Relaxed crystal structures

Li2ZnO2 (P3221), relaxed in r2SCAN:
{"group": "P3_221", "cell": {"a": 5.093, "c": 6.18}, "sites": [["Zn", "3a", 0.4254, 0, "2/3"], ["Li", "3a", 0.9201, 0, "2/3"], ["Li", "3b", 0.4661, 0, "1/6"], ["O", "6c", 0.3191, 0.3136, 0.7578]]}

Li4PbO4 (C2/c), relaxed in r2SCAN:
{"group": "C2/c", "cell": {"a": 8.948, "b": 5.144, "c": 8.386, "beta": 106.74}, "sites": [["Pb", "4e", 0, 0.0191, 0.25], ["Li", "8f", 0.2584, 0.1272, 0.1344], ["Li", "8f", 0.1227, 0.6166, 0.0248], ["O", "8f", 0.0723, 0.7564, 0.4517], ["O", "8f", 0.1958, 0.259, 0.3202]]}

Li4GeO4 (C2/c), relaxed in r2SCAN:
{"group": "C2/c", "cell": {"a": 10.313, "b": 4.825, "c": 8.544, "beta": 113.08}, "sites": [["Ge", "4e", 0, -0.2279, 0.25], ["Li", "8f", 0.2286, 0.2356, 0.1379], ["Li", "8f", 0.0421, 0.758, -0.037], ["O", "8f", 0.1114, 0.5839, 0.4268], ["O", "8f", 0.1104, -0.0289, 0.1806]]}

Li4PbO4 (Cmcm), relaxed in PBEsol:
{"group": "Cmcm", "cell": {"a": 8.337, "b": 7.188, "c": 6.537}, "sites": [["Li", "8e", 0.1541, 0, 0], ["Li", "8g", 0.3534, 0.2416, 0.25], ["Pb", "4c", 0, 0.3565, 0.25], ["O", "8f", 0, 0.2066, -0.0223], ["O", "8g", 0.2248, 0.4835, 0.25]]}

Li2BeO2 (P3221), relaxed in r2SCAN:
{"group": "P3_221", "cell": {"a": 4.781, "c": 5.733}, "sites": [["Be", "3a", 0.4586, 0, "2/3"], ["Li", "3a", 0.9536, 0, "2/3"], ["Li", "3b", 0.4889, 0, "1/6"], ["O", "6c", 0.38, 0.2723, 0.7828]]}
